Relaxed structures from a DFT study of an adlayer of Me-amd on Ni/Si-terminated NiSi(010) (axes b < a < c)

They can include metastable forms and reference structures, such as a clean host or a free molecule. Learned potentials proposed many of the starting structures, and made any amorphous part.

A slab (C28H63N14Ni60Si60), relaxed in rev-vdW-DF2 with the first 48 atoms held:
225
Lattice="15.2252 0 0 -4.7476 11.3801 0 0 0 25" pbc="T T F"
Ni 6.304 1.151 6
Ni 13.917 1.151 6
Ni 0.941 2.584 6
Ni 8.554 2.584 6
Si 3.21 2.788 6
Si 10.822 2.788 6
Si -1.292 3.429 6
Si 6.32 3.429 6
Ni 2.184 4.944 6
Ni 9.797 4.944 6
Ni 4.434 6.378 6
Ni 12.046 6.378 6
Si -0.91 6.582 6
Si 6.702 6.582 6
Si 2.2 7.222 6
Si 9.813 7.222 6
Ni -1.936 8.738 6
Ni 5.677 8.738 6
Ni 0.314 10.171 6
Ni 7.926 10.171 6
Si 2.582 10.375 6
Si 10.195 10.375 6
Si -1.92 11.015 6
Si 5.693 11.015 6
Si 4.785 0.365 7.682
Si 12.397 0.365 7.682
Si 0.283 1.005 7.682
Si 7.895 1.005 7.682
Ni 2.552 1.209 7.682
Ni 10.164 1.209 7.682
Ni 4.801 2.643 7.682
Ni 12.414 2.643 7.682
Si 0.665 4.158 7.682
Si 8.277 4.158 7.682
Si 3.775 4.798 7.682
Si 11.388 4.798 7.682
Ni -1.569 5.003 7.682
Ni 6.044 5.003 7.682
Ni 0.681 6.436 7.682
Ni 8.294 6.436 7.682
Si 4.157 7.952 7.682
Si 11.77 7.952 7.682
Si -0.345 8.592 7.682
Si 7.268 8.592 7.682
Ni 1.924 8.796 7.682
Ni 9.537 8.796 7.682
Ni -3.439 10.229 7.682
Ni 4.174 10.229 7.682
Si 6.683 6.562 9.35
Si 9.797 7.211 9.339
Ni 0.347 10.157 9.327
Si 10.171 10.358 9.336
Si -1.901 11.014 9.343
Ni 6.308 1.113 9.41
Ni 13.902 1.148 9.365
Ni 0.956 2.582 9.365
Ni 8.551 2.551 9.375
Si 10.811 2.728 9.379
Si 3.229 2.767 9.364
Si -1.319 3.43 9.352
Si 6.29 3.405 9.363
Ni 9.785 4.93 9.36
Ni 2.186 4.969 9.361
Ni 4.421 6.415 9.399
Ni 12.058 6.357 9.352
Si -0.913 6.582 9.353
Si 2.17 7.27 9.392
Ni -1.939 8.743 9.381
Ni 5.656 8.75 9.373
Ni 7.904 10.158 9.36
Si 2.632 10.338 9.441
Si 5.581 11.029 9.45
Si 12.301 0.384 10.931
Si 0.379 0.954 10.933
Si 0.577 4.231 10.908
Si 8.203 4.179 10.934
Si 3.88 4.736 10.915
Si 11.462 4.73 10.925
Si 11.691 7.964 10.924
Si 7.318 8.529 10.945
Si 7.948 0.981 11.034
Ni 8.271 6.454 11.035
Si 4.096 8.068 11.023
Si -0.306 8.64 11.02
Ni -3.463 10.228 11.023
Si 4.727 0.268 11.052
Ni 2.626 1.181 11.072
Ni 4.807 2.627 11.091
Ni 12.409 2.648 11.068
Ni -1.544 4.99 11.131
Ni 6.089 4.985 11.13
Ni 0.639 6.509 11.056
Ni 9.566 8.765 11.078
Ni 1.922 8.841 11.196
Ni 10.213 1.166 11.3
Ni 4.125 10.313 11.384
Ni 2.168 4.931 12.231
Ni 13.905 1.042 12.292
Ni 1.009 2.6 12.331
Ni 9.774 4.91 12.281
Ni 6.254 1.086 12.412
Ni 8.569 2.614 12.448
Ni 4.402 6.378 12.39
Ni 11.985 6.355 12.404
Ni -2.037 8.649 12.394
Ni 5.719 8.703 12.436
Ni 7.925 10.142 12.37
Si -1.17 3.242 12.599
Si 9.827 7.1 12.634
Si 10.167 10.45 12.617
Si 3.236 3.013 12.674
Si 10.847 2.98 12.711
Si 6.399 3.295 12.663
Si -0.963 6.667 12.661
Si 6.688 6.663 12.659
Si 2.215 7.097 12.651
Si -2.06 10.909 12.671
Ni 0.056 10.107 12.752
Si 2.298 10.444 12.884
Si 5.899 10.941 12.99
N 2.206 0.02 14.417
N 13.729 3.012 14.435
N -0.404 6.36 14.439
H 5.577 8.799 14.351
H 4.103 0.886 14.482
H 0.477 2.365 14.489
N 6.072 3.235 14.51
N 11.434 3.415 14.458
N 3.762 3.53 14.459
H 1.871 4.384 14.517
H 9.705 4.57 14.533
N 7.23 6.489 14.467
N 1.813 7.17 14.483
N 9.452 7.296 14.47
H 11.445 7.891 14.543
H 8.526 9.934 14.542
N 10.504 10.553 14.467
H 8.065 2.643 14.631
H -2.349 5.63 14.578
H 5.251 5.872 14.643
H 3.697 8.028 14.614
H -1.791 8.73 14.686
N 0.071 9.658 14.695
N 2.245 10.397 14.742
H 8.634 0.283 14.862
N 6.058 10.767 14.945
C 12.574 3.148 15.101
C 4.899 3.328 15.144
C 0.738 6.655 15.093
C 8.36 6.849 15.109
C -3.657 11.077 15.088
C 3.253 0.718 15.158
C -0.333 2.607 15.205
C 2.636 4.041 15.232
C 10.353 4.024 15.24
C 10.671 7.554 15.248
C 6.052 9.332 15.208
C 9.254 10.422 15.212
C 7.267 2.998 15.308
C -1.531 5.926 15.257
C 6.077 6.173 15.31
C 2.985 7.529 15.282
H 7.052 8.888 15.32
C -1.05 9.091 15.42
C 1.13 9.999 15.395
H 13.57 0.023 15.468
H 2.872 1.673 15.523
C 3.243 11.08 15.523
H 9.769 3.25 15.743
H 3.49 6.646 15.702
H 11.041 6.64 15.734
H -0.548 1.728 15.825
H 7.619 3.928 15.786
H 2.166 3.286 15.89
H 0.021 3.416 15.869
H 2.953 4.881 15.862
H -1.263 5.082 15.897
H -1.911 6.737 15.902
H 5.742 7.044 15.892
H 3.62 0.152 16.025
H 10.755 4.743 15.969
H 6.293 5.362 16.014
H -0.748 8.246 16.047
H 10.529 8.327 16.015
C 10.774 0.087 16.137
H 7.116 2.238 16.083
H 2.734 8.215 16.101
H 5.441 9.084 16.094
H -1.541 9.801 16.101
H 9.362 9.818 16.125
H 3.871 10.378 16.097
H 7.536 0.396 16.241
N 10.171 1.229 16.287
C 12.616 3.026 16.604
C 4.88 3.15 16.646
C 0.798 6.341 16.575
C 8.371 6.734 16.618
C -3.694 11.318 16.581
H 0.691 5.256 16.735
H 1.468 0.921 16.841
H 12.784 1.971 16.873
H 5.21 2.127 16.896
H 8.214 5.689 16.929
C 1.121 10.025 16.91
H 13.442 3.602 17.046
H 1.739 6.655 17.031
H 10.521 11.259 16.991
H 3.884 3.289 17.074
H 11.684 3.338 17.072
H -0.023 6.814 17.131
H 9.312 7.072 17.057
H 7.554 7.324 17.062
H 7.343 9.978 17.102
H -3.077 10.565 17.101
H 5.572 3.833 17.161
H 0.454 9.258 17.319
H 2.119 9.882 17.343
H 0.751 11.001 17.276
C 6.651 10.786 17.357
C 9.903 1.668 17.64
H 9.414 2.657 17.618
H 11.948 0.151 17.953
H 5.874 10.369 18.021
H 9.201 0.979 18.156
H 10.783 1.764 18.308

A slab (C28H63N14Ni60Si60), relaxed in rev-vdW-DF2 with the first 48 atoms held:
225
Lattice="15.2252 0 0 -4.7476 11.3801 0 0 0 25" pbc="T T F"
Ni 6.304 1.151 6
Ni 13.917 1.151 6
Ni 0.941 2.584 6
Ni 8.554 2.584 6
Si 3.21 2.788 6
Si 10.822 2.788 6
Si -1.292 3.429 6
Si 6.32 3.429 6
Ni 2.184 4.944 6
Ni 9.797 4.944 6
Ni 4.434 6.378 6
Ni 12.046 6.378 6
Si -0.91 6.582 6
Si 6.702 6.582 6
Si 2.2 7.222 6
Si 9.813 7.222 6
Ni -1.936 8.738 6
Ni 5.677 8.738 6
Ni 0.314 10.171 6
Ni 7.926 10.171 6
Si 2.582 10.375 6
Si 10.195 10.375 6
Si -1.92 11.015 6
Si 5.693 11.015 6
Si 4.785 0.365 7.682
Si 12.397 0.365 7.682
Si 0.283 1.005 7.682
Si 7.895 1.005 7.682
Ni 2.552 1.209 7.682
Ni 10.164 1.209 7.682
Ni 4.801 2.643 7.682
Ni 12.414 2.643 7.682
Si 0.665 4.158 7.682
Si 8.277 4.158 7.682
Si 3.775 4.798 7.682
Si 11.388 4.798 7.682
Ni -1.569 5.003 7.682
Ni 6.044 5.003 7.682
Ni 0.681 6.436 7.682
Ni 8.294 6.436 7.682
Si 4.157 7.952 7.682
Si 11.77 7.952 7.682
Si -0.345 8.592 7.682
Si 7.268 8.592 7.682
Ni 1.924 8.796 7.682
Ni 9.537 8.796 7.682
Ni -3.439 10.229 7.682
Ni 4.174 10.229 7.682
Si 6.673 6.572 9.331
Si 9.816 7.211 9.326
Ni 0.344 10.157 9.33
Si 10.178 10.366 9.341
Ni 6.315 1.11 9.42
Ni 13.898 1.146 9.388
Ni 8.558 2.545 9.376
Ni 0.95 2.578 9.369
Si 10.824 2.708 9.402
Si 3.222 2.758 9.364
Si -1.335 3.426 9.368
Si 6.29 3.395 9.355
Ni 9.792 4.926 9.357
Ni 2.174 4.963 9.357
Ni 4.414 6.4 9.376
Ni 12.066 6.36 9.35
Si -0.91 6.582 9.356
Si 2.158 7.262 9.383
Ni -1.933 8.747 9.388
Ni 5.646 8.758 9.379
Ni 7.906 10.171 9.365
Si 2.628 10.341 9.421
Si -1.905 11.018 9.351
Si 5.604 11.043 9.449
Si 0.384 0.955 10.946
Si 0.568 4.221 10.913
Si 8.189 4.184 10.909
Si 3.867 4.731 10.9
Si 11.471 4.737 10.912
Si 11.704 7.971 10.931
Si 7.319 8.532 10.927
Si 12.308 0.367 10.991
Ni 8.277 6.468 10.988
Si 4.07 8.03 10.991
Si -0.302 8.65 11.037
Ni -3.455 10.233 11.042
Si 4.73 0.27 11.052
Si 7.976 0.971 11.05
Ni 2.628 1.179 11.097
Ni 4.793 2.635 11.088
Ni 12.402 2.646 11.127
Ni -1.541 4.987 11.145
Ni 6.082 4.983 11.096
Ni 0.631 6.508 11.061
Ni 9.575 8.776 11.052
Ni 1.924 8.844 11.179
Ni 10.225 1.145 11.33
Ni 4.143 10.276 11.32
Ni 2.159 4.932 12.225
Ni 9.751 4.958 12.231
Ni 13.929 1.054 12.325
Ni 6.254 1.132 12.375
Ni 0.994 2.6 12.359
Ni 8.573 2.642 12.443
Ni 4.402 6.354 12.374
Ni 11.992 6.357 12.401
Ni 5.69 8.597 12.404
Ni -2.026 8.652 12.416
Ni 7.938 10.093 12.391
Si 6.721 6.634 12.62
Si 2.22 7.099 12.631
Si 9.84 7.126 12.607
Si 10.167 10.445 12.642
Si 3.228 3.025 12.679
Si 10.819 3.08 12.716
Si -1.18 3.264 12.659
Si 6.395 3.326 12.659
Si -0.959 6.675 12.681
Si -2.033 10.893 12.689
Ni 0.11 10.122 12.768
Si 2.354 10.501 12.811
Si 5.844 10.704 12.975
H 11.952 1.196 14.02
H 4.022 1.025 14.412
N 7.25 6.594 14.416
N 1.828 7.21 14.444
N 9.49 7.341 14.43
N -2.533 11.375 14.431
H 8.589 0.785 14.515
N 13.721 3.205 14.514
N 6.08 3.421 14.509
N 3.753 3.574 14.455
N 11.447 3.699 14.481
H 1.85 4.402 14.504
N -0.389 6.422 14.458
H 11.522 7.79 14.499
N 10.526 10.479 14.492
H 0.452 2.514 14.569
H 9.608 4.638 14.61
H 5.287 5.911 14.584
H 3.685 8.167 14.569
H 8.52 9.888 14.648
H 8.094 3.009 14.663
H -2.352 5.781 14.681
N 0.279 9.792 14.731
N 2.433 10.619 14.659
H -1.565 8.839 14.839
N 6.103 11.014 14.833
C 11.436 0.944 14.958
C 3.227 0.785 15.13
C 4.904 3.465 15.139
C 0.77 6.705 15.082
C 8.356 6.996 15.063
C -3.626 10.998 15.108
H 10.654 1.687 15.167
C 12.566 3.416 15.16
C 2.627 4.094 15.223
C 6.03 6.427 15.214
C 10.719 7.535 15.209
C 2.992 7.622 15.221
C 7.943 0.32 15.272
C -0.369 2.716 15.284
C 7.307 3.458 15.289
C 10.322 4.151 15.289
C -1.511 6.083 15.322
C 9.306 10.324 15.289
C 1.345 10.219 15.37
H 2.777 1.701 15.517
H 7.603 4.496 15.491
H 5.64 7.424 15.459
C -0.792 9.215 15.526
H 7.25 1.086 15.637
H 3.536 6.76 15.635
H 8.943 11.303 15.628
H 11.016 6.619 15.734
H 12.192 0.997 15.751
H -0.612 1.776 15.803
H 9.807 3.316 15.802
H 2.941 4.962 15.814
H 2.174 3.357 15.912
H -1.841 6.949 15.924
H 10.64 8.341 15.948
H 3.703 0.256 15.966
H -0.021 3.451 16.03
H -1.256 5.271 16.006
H 2.712 8.294 16.04
C 5.83 10.409 16.038
H 10.637 4.864 16.062
H 6.203 5.837 16.125
H -0.436 8.386 16.145
N 5.319 9.217 16.134
H 3.813 11.355 16.111
H 7.246 2.916 16.241
H 9.442 9.687 16.175
H -1.255 9.926 16.23
C 4.884 3.36 16.649
C 0.871 6.388 16.564
C 8.296 7.068 16.571
C -3.67 11.133 16.614
C 12.508 3.364 16.674
H 0.729 5.308 16.724
H 7.485 7.747 16.871
C 1.376 10.328 16.879
H 0.173 0.275 16.955
H 1.945 0.283 17.015
H 5.45 2.469 16.963
H 11.598 2.853 17.012
H 3.869 3.26 17.041
H 8.076 6.081 17.01
H 1.841 6.664 16.982
H 9.23 7.423 17.01
H 13.37 2.847 17.108
H 5.355 4.227 17.14
H 12.48 4.377 17.11
H -3.693 10.129 17.072
H 10.531 0.883 17.207
H 0.093 6.889 17.158
H 0.794 11.204 17.223
H 0.92 9.444 17.346
H 2.395 10.433 17.264
C 6.134 11.226 17.297
H 4.727 7.626 17.351
C 5.038 8.678 17.45
H 7.216 11.263 17.511
H 4.209 9.201 17.971
H 5.901 8.683 18.147
H 5.643 10.789 18.172

A slab (C28H63N14Ni60Si60), relaxed in rev-vdW-DF2 with the first 48 atoms held:
225
Lattice="15.2252 0 0 -4.7476 11.3801 0 0 0 25" pbc="T T F"
Ni 6.304 1.151 6
Ni 13.917 1.151 6
Ni 0.941 2.584 6
Ni 8.554 2.584 6
Si 3.21 2.788 6
Si 10.822 2.788 6
Si -1.292 3.429 6
Si 6.32 3.429 6
Ni 2.184 4.944 6
Ni 9.797 4.944 6
Ni 4.434 6.378 6
Ni 12.046 6.378 6
Si -0.91 6.582 6
Si 6.702 6.582 6
Si 2.2 7.222 6
Si 9.813 7.222 6
Ni -1.936 8.738 6
Ni 5.677 8.738 6
Ni 0.314 10.171 6
Ni 7.926 10.171 6
Si 2.582 10.375 6
Si 10.195 10.375 6
Si -1.92 11.015 6
Si 5.693 11.015 6
Si 4.785 0.365 7.682
Si 12.397 0.365 7.682
Si 0.283 1.005 7.682
Si 7.895 1.005 7.682
Ni 2.552 1.209 7.682
Ni 10.164 1.209 7.682
Ni 4.801 2.643 7.682
Ni 12.414 2.643 7.682
Si 0.665 4.158 7.682
Si 8.277 4.158 7.682
Si 3.775 4.798 7.682
Si 11.388 4.798 7.682
Ni -1.569 5.003 7.682
Ni 6.044 5.003 7.682
Ni 0.681 6.436 7.682
Ni 8.294 6.436 7.682
Si 4.157 7.952 7.682
Si 11.77 7.952 7.682
Si -0.345 8.592 7.682
Si 7.268 8.592 7.682
Ni 1.924 8.796 7.682
Ni 9.537 8.796 7.682
Ni -3.439 10.229 7.682
Ni 4.174 10.229 7.682
Si -1.312 3.433 9.347
Ni 9.778 4.94 9.348
Ni 12.061 6.371 9.344
Si 9.776 7.213 9.339
Ni 5.635 8.739 9.34
Ni 0.354 10.154 9.322
Si 10.148 10.363 9.332
Si -1.898 11.016 9.339
Ni 6.312 1.102 9.401
Ni 13.898 1.156 9.363
Ni 8.552 2.545 9.382
Ni 0.966 2.585 9.359
Si 10.813 2.738 9.367
Si 3.237 2.773 9.367
Si 6.28 3.404 9.375
Ni 2.203 4.975 9.371
Ni 4.429 6.421 9.434
Si -0.906 6.59 9.35
Si 6.68 6.566 9.364
Si 2.207 7.277 9.398
Ni -1.926 8.745 9.394
Ni 7.873 10.139 9.386
Si 2.644 10.315 9.448
Si 5.595 11.009 9.413
Si 12.304 0.408 10.928
Si 0.385 0.959 10.917
Si 0.577 4.225 10.901
Si 8.196 4.191 10.908
Si 3.889 4.746 10.945
Si 11.473 4.747 10.884
Si 11.666 7.988 10.906
Si 4.722 0.258 11.044
Si 7.94 0.962 11.032
Ni 0.663 6.506 11.04
Si -0.256 8.653 11.03
Ni 9.522 8.757 11.032
Ni -3.457 10.241 11.003
Ni 2.626 1.187 11.078
Ni 4.817 2.615 11.092
Ni 12.412 2.666 11.065
Ni -1.534 4.993 11.117
Ni 8.216 6.489 11.066
Si 7.158 8.523 11.06
Ni 10.193 1.172 11.2
Ni 6.099 4.965 11.203
Si 4.271 8.039 11.172
Ni 1.983 8.814 11.202
Ni 4.137 10.267 11.398
Ni 2.153 4.906 12.239
Ni 9.764 4.978 12.206
Ni 13.921 1.081 12.279
Ni 0.972 2.593 12.348
Ni -2.024 8.666 12.349
Ni 7.974 10.145 12.292
Ni 6.253 1.012 12.415
Ni 8.59 2.621 12.419
Ni 12 6.368 12.359
Ni 4.442 6.305 12.519
Si 10.835 3.073 12.642
Si -1.195 3.274 12.639
Si -0.961 6.683 12.629
Si 2.242 7.068 12.627
Si 9.862 7.153 12.6
Si 10.166 10.469 12.58
Si 3.211 2.988 12.66
Si 6.414 3.216 12.687
Si -2.067 10.907 12.674
Si 6.757 6.576 12.821
Ni 0.074 10.126 12.783
Si 5.918 10.875 12.767
Ni 5.758 8.604 12.924
Si 2.334 10.394 12.932
N 2.153 0.013 14.412
N 11.394 3.692 14.399
H 9.477 4.487 14.448
N -0.428 6.402 14.411
N 1.784 7.174 14.433
N 9.612 7.429 14.442
H 11.539 8.218 14.403
N 10.445 10.58 14.434
H 4.045 0.866 14.503
N 5.955 2.797 14.49
N 13.655 3.166 14.483
N 3.748 3.498 14.45
H 1.938 4.509 14.513
H 8.493 9.866 14.495
H 10.318 1.741 14.561
H 7.871 1.998 14.617
H 0.346 2.38 14.574
H -2.382 5.742 14.588
N 7.553 6.307 14.561
H 3.651 8.053 14.595
N 6.113 11.157 14.587
H -1.732 8.695 14.654
N 0.08 9.693 14.729
N 2.29 10.318 14.816
H 5.851 5.172 14.862
N 5.874 8.905 14.931
H 4.121 11.199 14.992
C 4.823 3.093 15.141
C 12.496 3.431 15.108
C 0.719 6.672 15.055
C 8.658 6.803 15.144
C 10.851 7.784 15.139
C -3.724 11.094 15.069
C 3.183 0.716 15.165
C 10.848 1.053 15.227
C 2.655 4.068 15.223
C 10.261 4.193 15.166
C -1.541 6.005 15.25
C 2.959 7.479 15.223
C 9.192 10.404 15.16
C 6.991 2.132 15.269
C -0.455 2.676 15.279
H 11.87 1.418 15.39
H 7.378 4.404 15.386
C 6.815 5.341 15.356
C -1.056 9.111 15.418
C 1.141 9.978 15.45
C 6.183 10.091 15.408
H 8.734 11.377 15.398
H 2.792 1.675 15.507
H 3.476 6.561 15.535
H 5.318 7.001 15.497
H 6.629 1.146 15.57
H 11.337 6.89 15.551
C 3.402 10.708 15.642
H 2.107 3.32 15.827
H 10.563 5.064 15.756
H -0.746 1.803 15.881
H 9.831 3.44 15.855
H 3.027 4.84 15.91
H -1.274 5.157 15.879
H -1.872 6.822 15.913
H -0.049 3.448 15.957
C 5.668 7.914 15.962
H 10.69 8.499 15.958
H -1.625 9.82 16.035
H 3.533 0.164 16.051
H 2.717 8.071 16.113
H -0.751 8.305 16.092
H 3.883 9.842 16.119
H 9.311 9.821 16.087
H 10.31 1.039 16.19
H 7.295 2.694 16.172
H 7.874 0.029 16.446
H 6.621 5.664 16.388
C 0.792 6.346 16.535
H 6.571 7.694 16.541
C 4.793 2.966 16.649
C 12.424 3.487 16.623
C 8.854 6.593 16.636
C -3.779 11.357 16.558
H 0.589 5.275 16.694
H 4.905 8.239 16.7
H 1.336 0.983 16.803
H 8.695 5.545 16.924
C 6.541 10.296 16.865
H 5.124 1.962 16.958
H 11.601 2.868 17.007
H 12.223 4.515 16.969
H 1.77 6.563 16.966
H 9.854 6.878 16.967
C 1.119 10.015 16.964
H 7.133 11.204 17.021
H 10.437 11.258 16.964
H 3.797 3.131 17.066
H 13.35 3.155 17.101
H 5.483 3.684 17.123
H 0.036 6.891 17.12
H -3.128 10.644 17.094
H 8.139 7.193 17.221
H 7.123 9.446 17.244
H 1.148 11.062 17.318
H 1.988 9.514 17.416
H 0.211 9.559 17.37
H 5.639 10.372 17.5

A slab (C28H63N14Ni60Si60), relaxed in rev-vdW-DF2 with the first 48 atoms held:
225
Lattice="15.2252 0 0 -4.7476 11.3801 0 0 0 25" pbc="T T F"
Ni 6.304 1.151 6
Ni 13.917 1.151 6
Ni 0.941 2.584 6
Ni 8.554 2.584 6
Si 3.21 2.788 6
Si 10.822 2.788 6
Si -1.292 3.429 6
Si 6.32 3.429 6
Ni 2.184 4.944 6
Ni 9.797 4.944 6
Ni 4.434 6.378 6
Ni 12.046 6.378 6
Si -0.91 6.582 6
Si 6.702 6.582 6
Si 2.2 7.222 6
Si 9.813 7.222 6
Ni -1.936 8.738 6
Ni 5.677 8.738 6
Ni 0.314 10.171 6
Ni 7.926 10.171 6
Si 2.582 10.375 6
Si 10.195 10.375 6
Si -1.92 11.015 6
Si 5.693 11.015 6
Si 4.785 0.365 7.682
Si 12.397 0.365 7.682
Si 0.283 1.005 7.682
Si 7.895 1.005 7.682
Ni 2.552 1.209 7.682
Ni 10.164 1.209 7.682
Ni 4.801 2.643 7.682
Ni 12.414 2.643 7.682
Si 0.665 4.158 7.682
Si 8.277 4.158 7.682
Si 3.775 4.798 7.682
Si 11.388 4.798 7.682
Ni -1.569 5.003 7.682
Ni 6.044 5.003 7.682
Ni 0.681 6.436 7.682
Ni 8.294 6.436 7.682
Si 4.157 7.952 7.682
Si 11.77 7.952 7.682
Si -0.345 8.592 7.682
Si 7.268 8.592 7.682
Ni 1.924 8.796 7.682
Ni 9.537 8.796 7.682
Ni -3.439 10.229 7.682
Ni 4.174 10.229 7.682
Ni 9.777 4.936 9.349
Ni 12.06 6.366 9.344
Si -0.908 6.59 9.35
Si 9.778 7.208 9.338
Ni 5.635 8.741 9.347
Ni 0.354 10.155 9.322
Si 10.152 10.362 9.334
Si -1.897 11.016 9.337
Ni 6.314 1.104 9.402
Ni 13.898 1.154 9.37
Ni 8.553 2.546 9.382
Ni 0.963 2.585 9.358
Si 10.817 2.736 9.371
Si 3.234 2.776 9.365
Si -1.321 3.431 9.351
Si 6.277 3.405 9.375
Ni 2.198 4.976 9.368
Ni 4.43 6.418 9.428
Si 6.68 6.57 9.364
Si 2.205 7.276 9.396
Ni -1.925 8.745 9.395
Ni 7.876 10.141 9.389
Si 2.643 10.316 9.438
Si 5.608 11.011 9.404
Si 12.314 0.409 10.945
Si 0.394 0.955 10.914
Si 0.568 4.225 10.896
Si 8.187 4.19 10.907
Si 11.467 4.744 10.894
Si 3.88 4.751 10.941
Si 11.674 7.984 10.909
Si 4.725 0.266 11.039
Si 7.953 0.954 11.027
Ni 0.657 6.51 11.04
Si -0.251 8.656 11.032
Ni 9.533 8.748 11.025
Ni -3.45 10.237 11.004
Ni 2.629 1.191 11.075
Ni 4.807 2.626 11.091
Ni 12.405 2.666 11.088
Ni -1.539 4.993 11.117
Ni 8.21 6.49 11.07
Si 7.155 8.522 11.072
Ni 10.198 1.173 11.192
Ni 6.09 4.97 11.197
Si 4.268 8.02 11.168
Ni 1.989 8.814 11.197
Ni 4.15 10.252 11.357
Ni 2.14 4.916 12.231
Ni 9.751 4.978 12.206
Ni 13.947 1.083 12.289
Ni 0.961 2.596 12.349
Ni 8.018 10.136 12.278
Ni 6.26 1.04 12.389
Ni 8.567 2.617 12.423
Ni 12.002 6.365 12.36
Ni -2.014 8.665 12.354
Ni 4.428 6.294 12.532
Si -0.96 6.681 12.639
Si 2.233 7.074 12.632
Si 9.861 7.147 12.596
Si 10.194 10.463 12.603
Si 3.196 3.003 12.654
Si 10.798 3.07 12.656
Si 6.395 3.237 12.695
Si -1.206 3.286 12.652
Si 5.941 10.818 12.705
Si -2.039 10.901 12.659
Si 6.748 6.57 12.825
Ni 0.106 10.133 12.777
Ni 5.727 8.577 12.934
Si 2.365 10.431 12.89
H 12.072 1.438 14.078
N 2.201 0.01 14.398
H 4.025 0.992 14.398
N 3.72 3.55 14.443
N 11.354 3.711 14.42
N -0.431 6.41 14.424
N 1.774 7.196 14.436
N 9.629 7.393 14.443
H 11.619 8.014 14.394
N 10.529 10.488 14.45
N 5.928 2.862 14.499
N 13.64 3.25 14.496
H 9.408 4.43 14.487
H 1.88 4.509 14.489
N 6.288 11.118 14.488
H 7.83 2.034 14.635
H 0.334 2.465 14.591
H -2.391 5.779 14.616
N 7.532 6.336 14.573
H 3.635 8.087 14.591
H 8.569 9.798 14.58
H -1.676 8.803 14.716
N 0.164 9.756 14.735
N 2.367 10.421 14.768
C 11.501 1.013 14.914
H 5.81 5.236 14.899
H 4.197 11.365 14.906
N 5.849 8.935 14.955
C 3.22 0.768 15.109
C 4.793 3.162 15.143
C 12.471 3.481 15.121
C 0.714 6.69 15.065
C 8.648 6.814 15.148
C 10.893 7.654 15.136
C -3.642 11.025 15.074
H 10.653 1.658 15.188
C 2.612 4.102 15.205
C 10.191 4.116 15.197
C 2.94 7.525 15.227
C 9.314 10.284 15.23
C 6.95 2.185 15.282
C -0.478 2.737 15.292
C -1.554 6.06 15.272
H 7.324 4.455 15.442
C 6.776 5.4 15.39
C 1.236 10.07 15.429
C 6.186 10.132 15.388
H 2.782 1.689 15.499
C -0.957 9.182 15.458
H 6.569 1.208 15.589
H 3.459 6.619 15.568
H 11.291 6.728 15.566
H 5.315 7.038 15.555
C 3.487 10.86 15.565
H 8.905 11.249 15.555
H 12.181 0.947 15.774
H 2.088 3.347 15.823
H 9.776 3.295 15.818
H 3.675 0.222 15.947
H 14.452 1.838 15.854
H 2.962 4.897 15.876
H 10.444 4.947 15.863
H -1.308 5.236 15.943
H -1.877 6.912 15.893
H 10.801 8.394 15.943
H -0.088 3.484 16.006
C 5.604 7.977 16.007
H 3.983 10.009 16.049
H 2.685 8.138 16.1
H -0.64 8.35 16.094
H 9.474 9.659 16.123
H -1.475 9.886 16.127
H 7.26 2.745 16.184
H 7.951 0.183 16.362
H 6.59 5.748 16.414
C 0.793 6.37 16.547
C 12.389 3.49 16.635
C 8.818 6.645 16.649
C -3.712 11.2 16.574
C 4.76 3.049 16.651
H 0.601 5.298 16.707
H 6.479 7.818 16.651
H 4.779 8.287 16.682
H 0.094 0.295 16.884
C 1.242 10.114 16.945
C 6.384 10.46 16.856
H 1.861 0.416 16.971
H 5.07 2.042 16.971
H 11.591 2.821 16.988
H 12.138 4.496 17.009
H 8.666 5.605 16.966
H 1.77 6.599 16.976
H 9.805 6.956 16.994
H 10.786 0.097 17.084
H 3.767 3.238 17.066
H 13.325 3.186 17.112
H 5.464 3.756 17.121
H 0.033 6.909 17.133
H -3.68 10.212 17.066
H 8.079 7.253 17.193
H 7.444 10.395 17.156
H 1.15 11.157 17.299
H 0.404 9.553 17.369
H 2.173 9.721 17.377
H 5.826 9.774 17.502
